Relaxed structures: F-43m AlAs(110) on P21/c XeF4(10-2)

2 cells of AlAs(110) on 1 of XeF4(10-2), with [001] along [010]; the film is strained by +2.1% and −0.4% in the plane and −0.2% along its normal. The learned potential PET-MAD placed the film on the substrate, for up to three pairs of terminations. DFT then relaxed up to 6 Å on each side of the interface, with the rest of the substrate held and the rest of the film rigid, and the same atoms of each slab alone.

The strained slab of F-43m AlAs(110) alone (18 Al and 18 As atoms), relaxed in r2SCAN+rVV10:
36
Lattice="5.6463 0 0 0 8.1828 0 0 0 30.24" pbc="T T F"
As 2.379 3.462 6.926
As 2.378 7.553 6.928
Al 3.514 1.42 7.592
Al 3.514 5.511 7.591
Al 1.131 3.461 9.038
Al 1.13 7.553 9.04
As 5.38 1.416 9.14
As 5.38 5.506 9.14
Al 3.93 1.422 11.141
As 2.524 3.467 11.105
Al 3.93 5.511 11.141
As 2.526 7.557 11.106
As 5.372 1.418 13.119
Al 1.119 3.464 13.119
As 5.372 5.51 13.119
Al 1.119 7.555 13.119
Al 3.943 1.418 15.119
As 2.549 3.464 15.118
Al 3.943 5.509 15.119
As 2.549 7.555 15.118
As 5.372 1.418 17.118
Al 1.119 3.464 17.119
As 5.372 5.51 17.118
Al 1.119 7.555 17.119
Al 3.928 1.42 19.097
As 2.522 3.466 19.135
Al 3.928 5.512 19.097
As 2.522 7.557 19.135
As 5.383 1.416 21.097
As 5.383 5.507 21.097
Al 1.132 3.461 21.202
Al 1.132 7.553 21.202
Al 3.519 1.42 22.648
Al 3.519 5.511 22.648
As 2.385 3.462 23.314
As 2.385 7.553 23.314
